Relaxed surfaces of SiO2 (Cc)

Miller indices refer to the conventional cell with roughly a = 5.1 Å, b = 8.6 Å, c = 8.2 Å, beta = 93.0°. A slab's termination, or an adsorbate's site, needn't be the most stable one. Unless it was free, the lattice is the bulk crystal's, which may come from another functional.

A (112) slab (32 O and 16 Si atoms), relaxed in r2SCAN with the first 19 atoms held:
48
Lattice="4.993 0 0 -0.2606 12.1923 0 0 0 25.0391" pbc="T T F"
O 1.277 10.727 10.291
O 3.058 4.267 10.627
Si 2.556 11.641 10.658
Si 0.072 9.846 10.9
O 3.776 10.758 11.234
O 0.559 4.076 11.342
O 2.406 0.543 11.756
Si 2.066 4.201 11.899
O 0.606 9.173 12.265
O 2.378 2.928 12.837
O 2.215 5.537 12.774
Si 2.135 1.356 13.112
O 3.834 7.526 13.248
O 0.622 1.065 13.585
Si 0.12 8.439 13.616
Si 2.629 6.645 13.857
O 1.34 7.557 14.192
O 3.115 0.875 14.299
O 4.702 9.534 14.714
O 2.248 5.312 6.754
O 1.554 1.943 7.34
Si 1.847 6.487 7.611
O 0.401 7.154 7.813
O 4.015 2.141 8.174
Si 0.511 2.657 8.417
O 2.854 7.348 8.531
Si 2.601 1.517 8.573
O 0.179 4.221 8.789
Si 4.386 7.409 9.06
O 3.108 0.109 9.203
O 1.492 2.122 9.654
O 4.63 8.824 9.744
Si 4.577 4.692 10.235
O 4.648 6.305 10.204
Si 4.618 1.108 14.912
O 3.148 5.983 15.199
O 4.726 2.492 15.708
O 4.627 11.89 15.857
Si 4.614 10.31 16.1
O 1.048 4.794 16.365
Si 2.492 5.42 16.577
O 3.284 9.667 16.832
Si 0.025 3.572 17.027
Si 2.089 8.656 17.002
O 0.781 9.544 17.021
O 3.62 4.527 17.229
O 2.211 7.119 17.245
O 0.584 2.875 18.257

A (010) slab (24 O and 12 Si atoms), relaxed in r2SCAN:
36
Lattice="5.0526 0 0 -0.278 8.273 0 0 0 25.6599" pbc="T T F"
O 4.593 3.323 7.025
O 4.681 6.075 7.524
O 1.48 0.032 7.77
Si -0.176 7.555 7.892
Si 4.878 4.413 8.052
O 3.991 0.181 8.419
O 1.323 4.585 8.718
Si 2.501 0.626 8.915
O 2.396 2.178 9.131
O 3.871 4.435 9.38
Si 2.42 3.761 9.535
O 1.839 8.047 10.228
O 2.049 3.786 11.126
Si 2.167 7.817 11.807
O 3.949 0.063 12.064
O 2.01 6.252 12.114
Si 2.29 4.696 12.425
O 1.415 0.406 12.688
O 3.802 4.543 12.971
Si 4.955 0.559 13.235
O 4.676 2.116 13.546
O 1.284 4.2 13.596
Si 4.832 3.681 13.853
O 4.436 7.923 14.534
O 4.505 3.911 15.432
Si -0.245 7.897 16.124
O 1.483 0.298 16.28
O 4.783 6.315 16.529
Si 4.888 4.762 16.745
O 3.988 0.449 16.942
O 1.326 4.318 17.241
Si 2.491 0.277 17.608
Si 2.489 3.419 17.767
O 3.867 4.169 17.89
O 2.294 1.938 18.136
O 1.928 7.459 18.635

A (001) slab (32 O and 16 Si atoms), relaxed in r2SCAN with the first 22 atoms held:
48
Lattice="5.0526 0 0 0 8.6134 0 0 0 30.2661" pbc="T T F"
Si 5.035 3.221 12.544
Si 2.509 7.528 12.544
O 2.204 0.49 12.694
O 4.73 4.797 12.694
O 1.478 2.962 13.089
O 4.004 7.269 13.089
O 4.001 2.333 13.408
O 1.474 6.64 13.408
Si 2.487 1.807 13.584
Si 5.014 6.114 13.584
O 2.229 1.482 15.133
O 4.755 5.789 15.133
Si 2.37 1.086 16.68
Si 4.896 5.392 16.68
O 4.591 3.817 16.83
O 2.065 8.123 16.83
O 3.865 1.344 17.226
O 1.339 5.651 17.226
O 1.335 1.973 17.545
O 3.862 6.28 17.545
Si 4.875 2.5 17.72
Si 2.348 6.806 17.72
O 3.66 5.023 7.287
O 1.133 5.03 8.443
Si 2.636 5.643 8.45
O 2.515 7.268 8.447
O 4.797 2.8 8.499
Si 4.682 4.421 8.458
O 1.131 0.726 9.52
O 3.659 5.04 9.625
Si 4.919 1.714 9.712
Si 2.393 8.343 9.668
O 3.66 0.715 9.766
O 4.994 2.655 11.028
O 2.305 7.333 10.952
O 4.587 2.902 19.258
O 2.138 7.098 19.295
O 1.205 1.534 20.667
Si 4.8 2.149 20.711
Si 2.284 6.767 20.86
O 3.686 1.075 21.029
O 3.754 6.055 21.113
O 1.274 5.501 21.185
Si 4.864 4.991 21.35
O 4.61 3.502 21.694
O 2.007 7.955 21.837
Si 2.244 1.021 21.877
O 2.108 1.778 23.188

A (110) slab (24 O and 12 Si atoms), relaxed in r2SCAN with the first 12 atoms held:
36
Lattice="4.993 0 0 -0.1406 8.2765 0 0 0 26.2824" pbc="T T F"
O 2.378 4.474 11.216
Si 2.817 0.484 12.179
O 2.406 2.034 12.165
Si 2.135 3.572 12.532
O 1.397 7.859 12.575
O 0.622 3.706 13.07
O 4.037 0.278 13.212
Si 0.192 7.678 13.63
O 3.115 4.083 13.706
O 4.772 6.129 13.664
Si 4.623 4.569 14.007
O 0.726 8.182 15.066
O 4.843 5.028 7.051
O 4.883 2.293 7.654
Si 4.586 3.961 8.106
Si 0.038 0.861 8.193
O 3.695 8.117 8.191
O 1.376 0.338 8.809
O 3.086 3.743 8.765
O 2.173 6.194 9.302
Si 2.532 7.722 9.274
O 0.554 4.028 9.463
Si 2.044 4.593 9.632
O 3.236 0.04 10.669
O -0.025 4.295 15.566
Si 0.346 0.247 16.573
O 0.323 1.893 16.683
O 3.729 7.881 16.722
Si -0.029 3.412 16.91
O 3.5 3.613 17.608
O 1.26 7.898 17.588
O 0.995 4.2 17.93
Si 2.472 4.715 18.041
Si 2.811 7.865 18.119
O 2.885 6.132 18.465
O 3.447 0.526 19.212

A (100) slab (120 O and 60 Si atoms), relaxed in r2SCAN with the first 72 atoms held:
180
Lattice="11.9461 0 0 5.2612 17.9051 0 0 0 26.3517" pbc="T T F"
O 5.021 0.949 11.91
O 9.827 2.07 11.91
O 1.241 4.139 11.917
O 6.955 4.389 11.917
O 10.756 6.918 11.91
O 3.617 8.039 11.91
O 6.977 10.108 11.917
O 12.69 10.357 11.917
O 4.546 12.886 11.91
O 9.353 14.007 11.91
O 12.712 16.076 11.917
O 6.48 16.325 11.917
O 11.9 0.66 12.622
O 3.529 2.965 12.622
O 5.69 6.628 12.622
O 9.264 8.933 12.622
O 11.426 12.596 12.622
O 15 14.901 12.622
O 2.556 0.52 12.729
O 3.286 5.558 12.729
O 8.291 6.488 12.729
O 9.022 11.527 12.729
O 14.027 12.457 12.729
O 14.757 17.495 12.729
Si 10.341 0.938 12.935
Si 3.869 1.418 12.935
Si 2.504 4.172 12.922
Si 6.937 5.652 12.922
Si 4.131 6.906 12.935
Si 9.604 7.386 12.935
Si 8.239 10.14 12.922
Si 12.673 11.62 12.922
Si 9.867 12.874 12.935
Si 15.34 13.354 12.935
Si 13.975 16.109 12.922
Si 6.463 17.588 12.922
O 4.405 1.216 14.442
O 10.118 1.466 14.442
O 1.974 3.995 14.435
O 6.781 5.116 14.435
O 10.141 7.185 14.442
O 3.908 7.434 14.442
O 7.71 9.963 14.435
O 12.517 11.084 14.435
O 3.93 13.153 14.442
O 9.644 13.402 14.442
O 13.446 15.931 14.435
O 6.306 17.052 14.435
O 6.693 0.042 15.147
O 8.854 3.705 15.147
O 12.428 6.01 15.147
O 14.59 9.673 15.147
O 6.218 11.978 15.147
O 8.379 15.642 15.147
O 6.45 2.635 15.254
O 11.455 3.565 15.254
O 12.186 8.604 15.254
O 5.245 9.534 15.254
O 5.975 14.572 15.254
O 10.981 15.502 15.254
Si 5.668 1.249 15.447
Si 10.101 2.729 15.447
Si 11.403 7.217 15.447
Si 3.891 8.697 15.447
Si 5.193 13.186 15.447
Si 9.627 14.665 15.447
Si 7.295 3.983 15.46
Si 12.768 4.463 15.46
Si 13.031 9.951 15.46
Si 6.558 10.431 15.46
Si 6.82 15.92 15.46
Si 12.294 16.4 15.46
O 2.615 7.324 6.738
O 9.567 2.044 6.83
O 9.435 14.159 6.916
O 6.61 10.622 6.976
O 2.424 4.588 7.066
Si 3.257 6 7.072
Si 8.066 10.408 7.336
O 8.757 8.909 7.442
O 11.647 0.384 7.489
O 4.79 5.77 7.544
O 11.5 12.464 7.501
O 14.517 17.292 7.525
O 7.814 17.875 7.457
O 9.198 11.466 7.633
O 14.294 12.147 7.56
Si 10.014 0.887 7.713
O 3.757 2.623 7.832
Si 9.856 12.98 7.782
O 15.784 14.98 7.943
O 13.55 14.402 8.042
Si 12.803 11.911 8.097
Si 1.064 0.168 8.203
Si 2.366 3.424 8.196
Si 14.98 13.551 8.187
Si 14.384 15.878 8.229
Si 3.326 1.124 8.288
O 6.983 7.248 8.579
O 1.714 1.795 8.675
Si 5.671 6.328 8.827
Si 8.276 8.203 8.818
O 4.293 0.661 9.439
O 9.995 1.236 9.376
O 12.703 10.964 9.357
O 3.841 12.908 9.431
O 9.79 13.229 9.436
O 6.309 17.058 9.443
O 1.833 4.182 9.482
O 6.295 5.018 9.528
O 4.493 7.146 9.631
O 9.537 7.449 9.574
O 7.68 9.572 9.562
O 13.743 16.153 9.688
O 11.935 5.915 9.997
O 14.411 9.14 10.014
O 6.096 2.55 10.149
O 8.575 3.478 10.062
O 11.85 8.578 10.143
O 6.233 11.881 10.113
O 8.326 15.485 10.107
O 11.951 17.892 10.122
O 11.266 3.418 10.205
O 5.046 9.591 10.226
O 5.861 14.489 10.191
O 10.989 15.43 10.155
Si 9.891 2.525 10.335
Si 10.996 7.214 10.335
Si 5.559 1.067 10.407
Si 7.03 3.854 10.387
Si 3.907 8.476 10.39
Si 12.95 9.725 10.418
Si 6.474 10.304 10.407
Si 5.147 13.057 10.407
Si 9.631 14.53 10.368
Si 6.774 15.806 10.405
Si 12.306 16.34 10.406
Si 12.478 4.436 10.467
O 3.74 3.341 16.258
O 9.474 9.302 16.256
O 15.214 15.279 16.259
O 9.947 2.16 16.925
O 6.98 4.627 16.944
O 3.736 8.123 16.922
O 12.719 10.598 16.943
O 9.473 14.095 16.925
O 6.508 16.564 16.945
O 2.579 0.909 17.024
O 5.099 1.207 16.985
O 1.409 4.321 16.964
O 8.321 6.87 17.037
O 10.838 7.173 16.986
O 7.144 10.284 16.965
O 14.054 12.845 17.029
O 4.626 13.143 16.986
O 12.879 16.257 16.966
Si 1.232 0.189 17.345
Si 3.749 2.047 17.262
Si 9.488 8.013 17.267
Si 12.706 12.128 17.348
Si 15.224 13.986 17.264
Si 2.964 4.238 17.441
Si 6.97 6.155 17.352
Si 8.7 10.204 17.438
Si 14.434 16.176 17.441
O 3.583 5.647 17.721
O 9.321 11.614 17.71
O 15.051 17.586 17.723
O 11.991 0.949 17.934
O 5.781 6.916 17.936
O 11.517 12.884 17.937
Si 10.279 1.192 18.219
Si 4.07 7.159 18.219
Si 9.804 13.124 18.216
O 3.26 2.979 18.523
O 9 8.949 18.524
O 14.732 14.917 18.525
O 9.939 1.675 19.613
O 3.726 7.641 19.612
O 9.457 13.597 19.612

A (010) slab (48 O and 24 Si atoms), relaxed in r2SCAN with the first 28 atoms held:
72
Lattice="8.2777 0 0 0.3393 10.0995 0 0 0 27.6202" pbc="T T F"
O 8.004 2.86 11.167
O 8.173 7.909 11.167
O 3.865 2.86 12.147
O 4.034 7.909 12.147
Si 7.843 2.56 12.743
Si 8.013 7.61 12.743
O 0.06 1.047 13.001
O 0.23 6.097 13.001
O 6.302 2.753 13.139
O 6.471 7.803 13.139
Si 4.744 2.546 13.464
Si 4.914 7.596 13.464
O 0.464 3.565 13.63
O 0.634 8.614 13.63
O 4.518 1.04 13.99
O 4.688 6.09 13.99
Si 0.521 0.022 14.157
Si 0.69 5.071 14.157
O 2.078 0.228 14.481
O 2.248 5.278 14.481
O 4.284 3.572 14.619
O 4.454 8.622 14.619
Si 3.62 0.035 14.878
Si 3.789 5.085 14.878
O 7.919 0.335 15.473
O 8.088 5.385 15.473
O 3.78 0.335 16.454
O 3.95 5.385 16.454
O 3.427 5.362 7.928
O 6.033 0.309 8.291
O 6.154 5.396 8.44
O 8.322 3.806 8.776
Si 7.646 5.21 8.771
O 0.31 8.92 8.843
Si 4.515 5.173 8.979
O 0.285 1.307 9.117
O 0.35 6.359 9.123
Si 7.428 0.172 9.167
Si 5.144 0.09 9.685
O 4.739 8.773 9.734
Si 0.616 2.699 9.84
O 4.68 3.718 9.756
Si 0.79 7.762 9.843
O 4.074 1.199 10.095
O 2.155 2.937 10.157
O 2.346 7.77 10.155
O 4.536 6.211 10.269
Si 3.716 2.711 10.535
O 6.546 0.153 10.577
Si 3.912 7.651 10.552
O 2.492 2.679 17.043
Si 7.796 0.076 17.068
Si 7.94 5.236 17.086
O 0.48 8.735 17.352
O 6.23 0.196 17.466
O 8.298 3.723 17.524
O 6.378 5.462 17.463
Si 4.674 0.188 17.778
Si 4.839 5.224 17.781
O 0.346 1.198 17.887
Si 1.09 2.614 17.935
O 0.626 6.242 17.864
Si 3.374 2.698 18.454
O 4.509 3.833 18.504
O 4.574 8.886 18.498
Si 0.461 7.697 18.642
O 4.194 1.347 18.777
O 4.269 6.332 18.844
Si 3.592 7.735 18.85
O 2.099 7.921 19.18
O 1.979 2.835 19.329
O 7.651 7.885 19.693

A (110) slab (48 O and 24 Si atoms), relaxed in r2SCAN with the first 28 atoms held:
72
Lattice="8.2777 0 0 0.1697 9.9845 0 0 0 27.2954" pbc="T T F"
O 0.06 1.689 11.216
O 0.145 6.682 11.216
O 4.518 2.539 11.723
O 4.603 7.531 11.723
Si 0.521 2.167 12.685
O 2.078 2.552 12.671
Si 0.606 7.16 12.685
O 2.163 7.544 12.671
Si 3.62 2.796 13.038
Si 3.704 7.789 13.038
O 7.919 3.462 13.081
O 8.004 8.454 13.081
O 3.78 4.307 13.577
O 3.865 9.3 13.577
O 0.295 0.951 13.719
O 0.379 5.944 13.719
Si 7.759 4.67 14.137
Si 7.843 9.662 14.137
O 6.132 0.117 14.171
O 4.114 1.808 14.213
O 6.217 5.11 14.171
O 4.199 6.8 14.213
Si 4.575 0.293 14.513
Si 4.66 5.285 14.513
O 8.253 4.128 15.573
O 8.338 9.12 15.573
O 4.433 4.977 16.079
O 4.518 9.969 16.079
O 4.855 5.187 7.281
O 2.353 9.783 8.016
O 2.288 4.8 8.219
Si 3.954 5.213 8.505
Si 0.874 4.423 8.681
O 7.947 0.484 8.949
O 0.47 7.971 8.926
O 0.426 2.952 8.952
O 8.037 5.479 8.964
Si 1.091 9.445 9.022
Si 3.155 0.106 9.331
O 3.678 1.619 9.395
O 3.743 6.618 9.372
O 4.57 9.122 9.595
Si 7.733 1.866 9.744
O 6.216 2.341 9.729
O 4.26 4.157 9.743
Si 7.848 6.913 9.736
O 6.307 7.247 9.767
Si 4.675 2.676 10.12
Si 4.771 7.596 10.11
O 2.057 9.715 10.349
O 5.96 7.5 16.879
Si 0.41 4.531 17.086
Si 0.466 9.654 17.051
O 2.082 9.756 17.107
O 2.042 4.561 17.179
O 7.848 1.081 17.283
Si 3.557 4.99 17.422
O 8.149 6.005 17.447
Si 3.623 9.969 17.417
Si 7.26 7.25 17.894
O 3.667 1.458 18.116
O 8.054 3.517 18.124
O 3.72 6.424 18.126
O 8.234 8.511 18.076
Si 4.947 7.474 18.195
O 4.333 3.945 18.441
O 4.247 8.903 18.446
Si 4.785 2.452 18.562
Si 7.893 1.981 18.686
O 6.183 2.023 19.037
O 6.21 7.08 19.179
O 0.53 1.46 19.785
